Relaxed structures from a DFT study of SiCl2I adsorbed on Si-terminated PtSi(011) (axes b < a < c)

They can include metastable forms and reference structures, such as a clean host or a free molecule. Learned potentials proposed many of the starting structures, and made any amorphous part.

A slab (Cl2IPt48Si49), relaxed in rev-vdW-DF2 with the first 48 atoms held:
100
Lattice="13.2958 0 0 -5.9615 11.8844 0 0 0 25" pbc="T T F"
Si 6.135 1.099 6
Si 12.101 1.52 6
Si 1.321 4.07 6
Si 7.286 4.491 6
Si -3.494 7.041 6
Si 2.472 7.462 6
Si 4.988 10.012 6
Si -2.342 10.433 6
Pt 3.877 0.831 6.859
Pt 8.06 2.352 6.859
Pt -0.938 3.802 6.859
Pt 3.245 5.323 6.859
Pt 7.544 6.773 6.859
Pt -1.569 8.294 6.859
Pt 2.729 9.744 6.859
Pt 6.912 11.265 6.859
Pt 10.164 0.376 7.21
Pt 1.167 1.826 7.21
Pt 5.35 3.347 7.21
Pt 9.648 4.797 7.21
Pt 0.535 6.318 7.21
Pt 4.834 7.768 7.21
Pt -4.279 9.289 7.21
Pt 0.019 10.739 7.21
Si 7.906 0.108 8.069
Si 10.422 2.658 8.069
Si 3.091 3.079 8.069
Si 5.607 5.629 8.069
Si -1.723 6.051 8.069
Si 0.793 8.601 8.069
Si 6.758 9.022 8.069
Si -4.021 11.572 8.069
Si 4.608 0.151 9.099
Si 7.124 2.701 9.099
Si -0.206 3.122 9.099
Si 2.31 5.672 9.099
Si 8.275 6.093 9.099
Si -2.505 8.643 9.099
Si 3.461 9.065 9.099
Si 5.977 11.615 9.099
Pt 0.567 0.984 9.958
Pt 4.866 2.433 9.958
Pt 9.049 3.955 9.958
Pt 0.051 5.405 9.958
Pt 4.234 6.926 9.958
Pt 8.533 8.376 9.958
Pt -0.58 9.897 9.958
Pt 3.719 11.347 9.958
Pt 6.95 0.476 10.266
Pt 11.173 1.972 10.269
Pt 2.138 3.443 10.266
Pt 6.366 4.932 10.267
Pt -2.677 6.414 10.266
Pt 1.543 7.913 10.26
Pt 5.805 9.39 10.268
Pt -3.271 10.88 10.268
Si 2.844 1.299 11.125
Si 8.939 1.641 11.122
Si -1.972 4.273 11.12
Si 4.13 4.605 11.105
Si 6.531 7.241 11.094
Si -0.687 7.583 11.121
Si 1.692 10.217 11.122
Si 7.795 10.56 11.123
Si -0.445 1.229 12.291
Si 5.514 1.657 12.295
Si 8.03 4.203 12.28
Si 0.703 4.623 12.283
Si 3.211 7.178 12.288
Si 9.211 7.594 12.28
Si -1.588 10.147 12.294
Si 4.375 10.57 12.284
Pt 1.531 2.438 13.037
Pt 10.016 5.401 13.045
Pt 5.203 8.371 13.02
Pt 0.389 11.357 13.047
Pt 10.52 0.996 13.05
Pt 5.705 3.955 13.094
Pt 0.9 6.926 13.053
Pt -3.91 9.899 13.065
Pt 3.563 0.433 13.212
Pt 7.821 1.923 13.199
Pt -1.248 3.405 13.204
Pt 3.015 4.874 13.187
Pt 7.258 6.382 13.193
Pt -1.793 7.846 13.202
Pt 2.419 9.353 13.205
Pt 6.676 10.824 13.198
Si 4.978 6.131 14.074
Si 7.461 8.662 14.111
Si 1.284 0.182 14.184
Si 3.799 2.723 14.16
Si 9.765 3.154 14.171
Si -1.008 5.691 14.169
Si 0.138 9.096 14.167
Si 2.66 11.649 14.161
Si 4.612 6.468 16.368
Cl 2.796 7.364 16.765
I 6.393 7.914 17.324
Cl 4.658 4.664 17.372

A slab (Cl2IPt48Si49), relaxed in rev-vdW-DF2 with the first 48 atoms held:
100
Lattice="13.2958 0 0 -5.9615 11.8844 0 0 0 25" pbc="T T F"
Si 6.135 1.099 6
Si 12.101 1.52 6
Si 1.321 4.07 6
Si 7.286 4.491 6
Si -3.494 7.041 6
Si 2.472 7.462 6
Si 4.988 10.012 6
Si -2.342 10.433 6
Pt 3.877 0.831 6.859
Pt 8.06 2.352 6.859
Pt -0.938 3.802 6.859
Pt 3.245 5.323 6.859
Pt 7.544 6.773 6.859
Pt -1.569 8.294 6.859
Pt 2.729 9.744 6.859
Pt 6.912 11.265 6.859
Pt 10.164 0.376 7.21
Pt 1.167 1.826 7.21
Pt 5.35 3.347 7.21
Pt 9.648 4.797 7.21
Pt 0.535 6.318 7.21
Pt 4.834 7.768 7.21
Pt -4.279 9.289 7.21
Pt 0.019 10.739 7.21
Si 7.906 0.108 8.069
Si 10.422 2.658 8.069
Si 3.091 3.079 8.069
Si 5.607 5.629 8.069
Si -1.723 6.051 8.069
Si 0.793 8.601 8.069
Si 6.758 9.022 8.069
Si -4.021 11.572 8.069
Si 4.608 0.151 9.099
Si 7.124 2.701 9.099
Si -0.206 3.122 9.099
Si 2.31 5.672 9.099
Si 8.275 6.093 9.099
Si -2.505 8.643 9.099
Si 3.461 9.065 9.099
Si 5.977 11.615 9.099
Pt 0.567 0.984 9.958
Pt 4.866 2.433 9.958
Pt 9.049 3.955 9.958
Pt 0.051 5.405 9.958
Pt 4.234 6.926 9.958
Pt 8.533 8.376 9.958
Pt -0.58 9.897 9.958
Pt 3.719 11.347 9.958
Pt 6.951 0.473 10.275
Pt 11.173 1.97 10.264
Pt 2.136 3.445 10.266
Pt 6.359 4.943 10.268
Pt -2.676 6.412 10.267
Pt 1.557 7.903 10.266
Pt 5.803 9.386 10.265
Pt -3.273 10.885 10.26
Si 2.842 1.303 11.123
Si 8.943 1.644 11.126
Si -1.97 4.269 11.128
Si 4.126 4.611 11.121
Si 6.506 7.245 11.122
Si -0.685 7.584 11.081
Si 1.713 10.213 11.109
Si 7.792 10.555 11.12
Si -0.438 1.237 12.294
Si 5.528 1.649 12.286
Si 8.038 4.198 12.295
Si 0.711 4.616 12.29
Si 3.217 7.176 12.28
Si 9.172 7.592 12.28
Si -1.604 10.15 12.283
Si 4.387 10.573 12.286
Pt 5.708 3.961 13.048
Pt 10.007 5.405 13.041
Pt 5.195 8.377 13.044
Pt -3.919 9.9 13.047
Pt 10.536 0.997 13.054
Pt 1.543 2.437 13.053
Pt 0.893 6.925 13.071
Pt 0.386 11.333 13.052
Pt 3.572 0.437 13.207
Pt 7.824 1.901 13.202
Pt -1.244 3.408 13.223
Pt 3.012 4.89 13.2
Pt 7.226 6.375 13.206
Pt -1.809 7.842 13.152
Pt 2.442 9.359 13.208
Pt 6.682 10.82 13.199
Si -1.015 5.71 14.12
Si 0.152 9.079 14.069
Si 1.286 0.175 14.167
Si 3.813 2.733 14.163
Si 9.766 3.146 14.187
Si 4.949 6.126 14.172
Si 7.468 8.665 14.165
Si 2.667 11.639 14.153
Si -0.314 9.191 16.367
Cl -2.12 10.096 16.781
I -0.382 6.877 17.286
Cl 1.156 10.225 17.38

A slab (Cl2IPt48Si49), relaxed in rev-vdW-DF2 with the first 48 atoms held:
100
Lattice="13.2958 0 0 -5.9615 11.8844 0 0 0 25" pbc="T T F"
Si 6.135 1.099 6
Si 12.101 1.52 6
Si 1.321 4.07 6
Si 7.286 4.491 6
Si -3.494 7.041 6
Si 2.472 7.462 6
Si 4.988 10.012 6
Si -2.342 10.433 6
Pt 3.877 0.831 6.859
Pt 8.06 2.352 6.859
Pt -0.938 3.802 6.859
Pt 3.245 5.323 6.859
Pt 7.544 6.773 6.859
Pt -1.569 8.294 6.859
Pt 2.729 9.744 6.859
Pt 6.912 11.265 6.859
Pt 10.164 0.376 7.21
Pt 1.167 1.826 7.21
Pt 5.35 3.347 7.21
Pt 9.648 4.797 7.21
Pt 0.535 6.318 7.21
Pt 4.834 7.768 7.21
Pt -4.279 9.289 7.21
Pt 0.019 10.739 7.21
Si 7.906 0.108 8.069
Si 10.422 2.658 8.069
Si 3.091 3.079 8.069
Si 5.607 5.629 8.069
Si -1.723 6.051 8.069
Si 0.793 8.601 8.069
Si 6.758 9.022 8.069
Si -4.021 11.572 8.069
Si 4.608 0.151 9.099
Si 7.124 2.701 9.099
Si -0.206 3.122 9.099
Si 2.31 5.672 9.099
Si 8.275 6.093 9.099
Si -2.505 8.643 9.099
Si 3.461 9.065 9.099
Si 5.977 11.615 9.099
Pt 0.567 0.984 9.958
Pt 4.866 2.433 9.958
Pt 9.049 3.955 9.958
Pt 0.051 5.405 9.958
Pt 4.234 6.926 9.958
Pt 8.533 8.376 9.958
Pt -0.58 9.897 9.958
Pt 3.719 11.347 9.958
Pt 6.95 0.471 10.261
Pt 11.182 1.962 10.267
Pt 2.136 3.444 10.264
Pt 6.356 4.944 10.254
Pt -2.675 6.418 10.268
Pt 1.546 7.913 10.264
Pt 5.803 9.39 10.265
Pt -3.271 10.884 10.269
Si 2.841 1.303 11.12
Si 8.943 1.633 11.099
Si -1.952 4.271 11.107
Si 4.126 4.611 11.121
Si 6.509 7.247 11.12
Si -0.685 7.586 11.125
Si 1.698 10.214 11.122
Si 7.792 10.555 11.123
Si -0.458 1.238 12.284
Si 5.513 1.649 12.283
Si 8.028 4.208 12.285
Si 0.722 4.631 12.286
Si 3.232 7.174 12.292
Si 9.192 7.598 12.283
Si -1.593 10.141 12.292
Si 4.372 10.569 12.294
Pt 1.529 2.435 13.04
Pt 5.713 3.96 13.036
Pt 10.018 5.4 13.025
Pt 5.209 8.384 13.048
Pt 0.386 11.348 13.032
Pt 10.517 0.987 13.094
Pt 0.907 6.936 13.053
Pt -3.922 9.905 13.05
Pt 3.563 0.431 13.202
Pt 7.83 1.897 13.175
Pt -1.225 3.42 13.212
Pt 3.019 4.876 13.204
Pt 7.237 6.38 13.205
Pt -1.804 7.846 13.201
Pt 2.421 9.345 13.206
Pt 6.677 10.837 13.201
Si 9.787 3.162 14.079
Si 1.284 0.187 14.168
Si 3.798 2.719 14.168
Si -1.003 5.697 14.152
Si 4.957 6.119 14.168
Si 7.474 8.676 14.16
Si 0.139 9.094 14.173
Si 2.656 11.627 14.16
Si 9.348 3.341 16.381
I 6.954 2.948 16.853
Cl 9.883 5.186 17.134
Cl 10.447 1.899 17.366

A slab (Cl2IPt48Si49), relaxed in rev-vdW-DF2 with the first 48 atoms held:
100
Lattice="13.2958 0 0 -5.9615 11.8844 0 0 0 25" pbc="T T F"
Si 6.135 1.099 6
Si 12.101 1.52 6
Si 1.321 4.07 6
Si 7.286 4.491 6
Si -3.494 7.041 6
Si 2.472 7.462 6
Si 4.988 10.012 6
Si -2.342 10.433 6
Pt 3.877 0.831 6.859
Pt 8.06 2.352 6.859
Pt -0.938 3.802 6.859
Pt 3.245 5.323 6.859
Pt 7.544 6.773 6.859
Pt -1.569 8.294 6.859
Pt 2.729 9.744 6.859
Pt 6.912 11.265 6.859
Pt 10.164 0.376 7.21
Pt 1.167 1.826 7.21
Pt 5.35 3.347 7.21
Pt 9.648 4.797 7.21
Pt 0.535 6.318 7.21
Pt 4.834 7.768 7.21
Pt -4.279 9.289 7.21
Pt 0.019 10.739 7.21
Si 7.906 0.108 8.069
Si 10.422 2.658 8.069
Si 3.091 3.079 8.069
Si 5.607 5.629 8.069
Si -1.723 6.051 8.069
Si 0.793 8.601 8.069
Si 6.758 9.022 8.069
Si -4.021 11.572 8.069
Si 4.608 0.151 9.099
Si 7.124 2.701 9.099
Si -0.206 3.122 9.099
Si 2.31 5.672 9.099
Si 8.275 6.093 9.099
Si -2.505 8.643 9.099
Si 3.461 9.065 9.099
Si 5.977 11.615 9.099
Pt 0.567 0.984 9.958
Pt 4.866 2.433 9.958
Pt 9.049 3.955 9.958
Pt 0.051 5.405 9.958
Pt 4.234 6.926 9.958
Pt 8.533 8.376 9.958
Pt -0.58 9.897 9.958
Pt 3.719 11.347 9.958
Pt 6.953 0.472 10.266
Pt 11.181 1.961 10.266
Pt 2.137 3.443 10.266
Pt 6.357 4.942 10.26
Pt -2.677 6.419 10.269
Pt 1.544 7.91 10.268
Pt 5.803 9.389 10.265
Pt -3.27 10.885 10.269
Si 2.842 1.302 11.12
Si 8.944 1.634 11.104
Si -1.951 4.27 11.095
Si 4.127 4.612 11.121
Si 6.507 7.246 11.122
Si -0.686 7.589 11.124
Si 1.697 10.213 11.125
Si 7.792 10.554 11.122
Si -0.452 1.232 12.28
Si 5.517 1.652 12.283
Si 8.025 4.207 12.287
Si 0.729 4.623 12.281
Si 3.226 7.176 12.294
Si 9.189 7.599 12.284
Si -1.593 10.142 12.291
Si 4.367 10.57 12.295
Pt 1.534 2.431 13.044
Pt 10.017 5.4 13.021
Pt 5.204 8.386 13.047
Pt -3.923 9.909 13.05
Pt 0.383 11.351 13.037
Pt 10.519 0.985 13.093
Pt 5.714 3.956 13.052
Pt 0.905 6.929 13.064
Pt 3.566 0.433 13.204
Pt 7.829 1.903 13.186
Pt -1.224 3.411 13.194
Pt 3.021 4.875 13.202
Pt 7.234 6.382 13.205
Pt -1.806 7.852 13.198
Pt 2.416 9.347 13.212
Pt 6.674 10.837 13.199
Si 9.791 3.16 14.075
Si -1.02 5.691 14.114
Si 1.284 0.183 14.171
Si 3.805 2.72 14.169
Si 4.952 6.125 14.167
Si 7.474 8.678 14.16
Si 0.137 9.095 14.183
Si 2.652 11.637 14.159
Si 9.414 3.485 16.369
Cl 7.587 4.359 16.761
I -2.121 4.945 17.339
Cl 9.475 1.675 17.361

A slab (Cl2IPt48Si49), relaxed in rev-vdW-DF2 with the first 48 atoms held:
100
Lattice="13.2958 0 0 -5.9615 11.8844 0 0 0 25" pbc="T T F"
Si 6.135 1.099 6
Si 12.101 1.52 6
Si 1.321 4.07 6
Si 7.286 4.491 6
Si -3.494 7.041 6
Si 2.472 7.462 6
Si 4.988 10.012 6
Si -2.342 10.433 6
Pt 3.877 0.831 6.859
Pt 8.06 2.352 6.859
Pt -0.938 3.802 6.859
Pt 3.245 5.323 6.859
Pt 7.544 6.773 6.859
Pt -1.569 8.294 6.859
Pt 2.729 9.744 6.859
Pt 6.912 11.265 6.859
Pt 10.164 0.376 7.21
Pt 1.167 1.826 7.21
Pt 5.35 3.347 7.21
Pt 9.648 4.797 7.21
Pt 0.535 6.318 7.21
Pt 4.834 7.768 7.21
Pt -4.279 9.289 7.21
Pt 0.019 10.739 7.21
Si 7.906 0.108 8.069
Si 10.422 2.658 8.069
Si 3.091 3.079 8.069
Si 5.607 5.629 8.069
Si -1.723 6.051 8.069
Si 0.793 8.601 8.069
Si 6.758 9.022 8.069
Si -4.021 11.572 8.069
Si 4.608 0.151 9.099
Si 7.124 2.701 9.099
Si -0.206 3.122 9.099
Si 2.31 5.672 9.099
Si 8.275 6.093 9.099
Si -2.505 8.643 9.099
Si 3.461 9.065 9.099
Si 5.977 11.615 9.099
Pt 0.567 0.984 9.958
Pt 4.866 2.433 9.958
Pt 9.049 3.955 9.958
Pt 0.051 5.405 9.958
Pt 4.234 6.926 9.958
Pt 8.533 8.376 9.958
Pt -0.58 9.897 9.958
Pt 3.719 11.347 9.958
Pt 6.951 0.47 10.268
Pt 11.174 1.97 10.266
Pt 2.14 3.442 10.26
Pt 6.364 4.94 10.266
Pt -2.686 6.416 10.266
Pt 1.55 7.913 10.268
Pt 5.808 9.385 10.269
Pt -3.269 10.882 10.266
Si 2.845 1.3 11.121
Si 8.941 1.639 11.125
Si -1.976 4.271 11.104
Si 4.133 4.609 11.122
Si 6.514 7.24 11.122
Si -0.696 7.599 11.094
Si 1.704 10.217 11.123
Si 7.797 10.552 11.12
Si -0.423 1.216 12.283
Si 5.542 1.645 12.294
Si 8.064 4.186 12.295
Si 0.736 4.603 12.288
Si 3.246 7.164 12.284
Si 9.211 7.577 12.28
Si -1.583 10.153 12.28
Si 4.392 10.552 12.291
Pt 10.548 0.976 13.037
Pt 5.736 3.954 13.047
Pt 0.909 6.918 13.02
Pt -3.904 9.889 13.044
Pt 1.547 2.424 13.053
Pt 10.033 5.387 13.094
Pt 5.229 8.365 13.05
Pt 0.399 11.343 13.065
Pt 3.576 0.429 13.202
Pt 7.845 1.893 13.212
Pt -1.236 3.395 13.187
Pt 3.035 4.87 13.206
Pt 7.267 6.368 13.199
Pt -1.791 7.863 13.193
Pt 2.441 9.335 13.197
Pt 6.696 10.81 13.204
Si -0.992 5.713 14.075
Si 0.157 9.067 14.111
Si 1.298 0.165 14.169
Si 3.828 2.716 14.167
Si 9.786 3.131 14.16
Si 4.979 6.115 14.161
Si 7.496 8.657 14.171
Si 2.681 11.628 14.184
Si -0.525 5.535 16.369
Cl 1.085 4.308 16.765
I -0.021 7.775 17.323
Cl -2.162 4.778 17.373
